Relaxed structures: ScPdP

One point defect at a time was put into ScPdP: Pd-on-P antisite; Pd-on-Sc antisite. The perfect cell has 24 atoms. Its lattice was held, and the atoms relaxed.

ScPdP (Pnma), relaxed in PBEsol:
{"group": "Pnma", "cell": {"a": 6.487, "b": 3.804, "c": 7.448}, "sites": [["P", "4c", 0.2468, 0.75, 0.8742], ["Pd", "4c", 0.1445, 0.75, 0.5611], ["Sc", "4c", 0.0324, 0.75, 0.1816]]}

ScPdP (Pnma), relaxed in r2SCAN+rVV10:
{"group": "Pnma", "cell": {"a": 6.555, "b": 3.817, "c": 7.495}, "sites": [["P", "4c", 0.2435, 0.25, 0.8744], ["Pd", "4c", 0.1449, 0.25, 0.5614], ["Sc", "4c", 0.0344, 0.25, 0.1829]]}

A neutral Pd-on-P antisite in ScPdP (Pnma), 24-atom cell, relaxed in r2SCAN:
24
Lattice="-6.5844 3.8265 0 6.5844 3.8265 0 0 3.8265 -7.5131" pbc="T T T"
Pd -2.439 8.61 -7.181
Pd 4.256 8.61 -7.057
P 1.607 4.783 -6.611
P 1.559 8.61 -6.535
Sc -0.245 6.669 -6.132
Sc -0.245 10.551 -6.132
Sc -3.539 6.692 -5.18
Sc 3.045 6.701 -5.18
P -1.704 4.783 -4.702
Pd -1.649 8.61 -4.647
Pd 1.074 4.783 -4.261
Pd 1.046 8.61 -4.166
Pd -0.894 3.047 -3.219
Pd -0.894 6.52 -3.219
P 1.676 2.885 -2.826
P 1.676 6.681 -2.826
Sc -3.072 4.783 -2.393
Sc 3.545 4.783 -2.384
Sc 0.196 0.957 -1.389
Sc 0.232 4.783 -1.313
P -1.616 2.873 -0.917
P -1.616 6.693 -0.917
Pd -4.292 2.835 -0.486
Pd 2.293 2.905 -0.486

A neutral Pd-on-P antisite in ScPdP (Pnma), 24-atom cell, relaxed in PBEsol:
24
Lattice="-6.4871 3.8039 0 6.4871 3.8039 0 0 3.8039 -7.4481" pbc="T T T"
Pd -2.405 8.559 -7.123
Pd 4.189 8.559 -6.998
P 1.609 4.755 -6.547
P 1.569 8.559 -6.48
Sc -0.23 6.638 -6.087
Sc -0.23 10.48 -6.087
Sc -3.471 6.645 -5.122
Sc 3.016 6.668 -5.122
P -1.641 4.755 -4.66
Pd -1.614 8.559 -4.624
Pd 1.034 4.755 -4.222
Pd 1.038 8.559 -4.128
Pd -0.885 3.008 -3.186
Pd -0.885 6.502 -3.186
P 1.632 2.871 -2.801
P 1.632 6.639 -2.801
Sc -3.035 4.755 -2.382
Sc 3.486 4.755 -2.382
Sc 0.183 0.951 -1.364
Sc 0.216 4.755 -1.295
P -1.617 2.857 -0.91
P -1.617 6.653 -0.91
Pd -4.23 2.821 -0.48
Pd 2.257 2.885 -0.48

A neutral Pd-on-P antisite in ScPdP (Pnma), 24-atom cell, relaxed in r2SCAN+rVV10:
24
Lattice="-6.5552 3.817 0 6.5552 3.817 0 0 3.817 -7.4947" pbc="T T T"
Pd -2.428 8.588 -7.16
Pd 4.233 8.588 -7.038
P 1.601 4.771 -6.594
P 1.557 8.588 -6.519
Sc -0.244 6.655 -6.118
Sc -0.244 10.522 -6.118
Sc -3.521 6.676 -5.164
Sc 3.035 6.683 -5.164
P -1.691 4.771 -4.69
Pd -1.64 8.588 -4.638
Pd 1.062 4.771 -4.251
Pd 1.041 8.588 -4.157
Pd -0.89 3.034 -3.211
Pd -0.89 6.509 -3.211
P 1.667 2.878 -2.819
P 1.667 6.664 -2.819
Sc -3.058 4.771 -2.387
Sc 3.529 4.771 -2.383
Sc 0.195 0.954 -1.384
Sc 0.23 4.771 -1.31
P -1.612 2.866 -0.916
P -1.612 6.677 -0.916
Pd -4.271 2.829 -0.485
Pd 2.284 2.896 -0.485

A neutral Pd-on-Sc antisite in ScPdP (Pnma), 24-atom cell, relaxed in r2SCAN:
24
Lattice="-6.5844 3.8265 0 6.5844 3.8265 0 0 3.8265 -7.5131" pbc="T T T"
Pd 4.289 8.61 -7.074
Pd -2.299 8.61 -6.97
P 1.606 4.783 -6.594
P 1.643 8.61 -6.544
Sc -0.214 6.675 -6.136
Sc -0.214 10.545 -6.136
Sc -3.519 6.71 -5.098
Sc 3.065 6.683 -5.098
P -1.714 4.783 -4.711
P -1.571 8.61 -4.642
Pd 1.012 4.783 -4.222
Pd 0.93 8.61 -4.219
Pd -0.988 2.922 -3.269
Pd -0.988 6.644 -3.269
P 1.631 2.865 -2.792
Pd 3.455 4.783 -2.767
P 1.631 6.701 -2.792
Sc -3.073 4.783 -2.352
Sc 0.14 0.957 -1.395
Sc 0.29 4.783 -1.355
P -1.623 2.907 -0.899
P -1.623 6.659 -0.899
Pd 2.358 2.832 -0.463
Pd -4.226 2.908 -0.463

A neutral Pd-on-Sc antisite in ScPdP (Pnma), 24-atom cell, relaxed in PBEsol:
24
Lattice="-6.4871 3.8039 0 6.4871 3.8039 0 0 3.8039 -7.4481" pbc="T T T"
Pd 4.211 8.559 -7.015
Pd -2.272 8.559 -6.937
P 1.604 4.755 -6.535
P 1.644 8.559 -6.483
Sc -0.201 6.643 -6.096
Sc -0.201 10.474 -6.096
Sc 3.035 6.638 -5.038
Sc -3.452 6.676 -5.038
P -1.662 4.755 -4.677
P -1.555 8.559 -4.603
Pd 0.998 4.755 -4.18
Pd 0.919 8.559 -4.181
Pd -0.966 2.902 -3.251
Pd -0.966 6.608 -3.251
P 1.602 2.854 -2.769
P 1.602 6.656 -2.769
Pd 3.409 4.755 -2.654
Sc -3.042 4.755 -2.358
Sc 0.137 0.951 -1.378
Sc 0.273 4.755 -1.34
P -1.632 2.881 -0.907
P -1.632 6.629 -0.907
Pd 2.318 2.821 -0.458
Pd -4.169 2.885 -0.458

A neutral Pd-on-Sc antisite in ScPdP (Pnma), 24-atom cell, relaxed in r2SCAN+rVV10:
24
Lattice="-6.5552 3.817 0 6.5552 3.817 0 0 3.817 -7.4947" pbc="T T T"
Pd 4.265 8.588 -7.058
Pd -2.291 8.588 -6.958
P 1.603 4.771 -6.577
P 1.639 8.588 -6.527
Sc -0.213 6.66 -6.124
Sc -0.213 10.517 -6.124
Sc -3.501 6.695 -5.082
Sc 3.054 6.665 -5.082
P -1.702 4.771 -4.701
P -1.566 8.588 -4.632
Pd 1.008 4.771 -4.21
Pd 0.926 8.588 -4.209
Pd -0.981 2.914 -3.262
Pd -0.981 6.628 -3.262
P 1.624 2.859 -2.785
P 1.624 6.683 -2.785
Pd 3.444 4.771 -2.737
Sc -3.061 4.771 -2.352
Sc 0.141 0.954 -1.391
Sc 0.286 4.771 -1.351
P -1.622 2.898 -0.901
P -1.622 6.645 -0.901
Pd 2.347 2.827 -0.462
Pd -4.208 2.899 -0.462
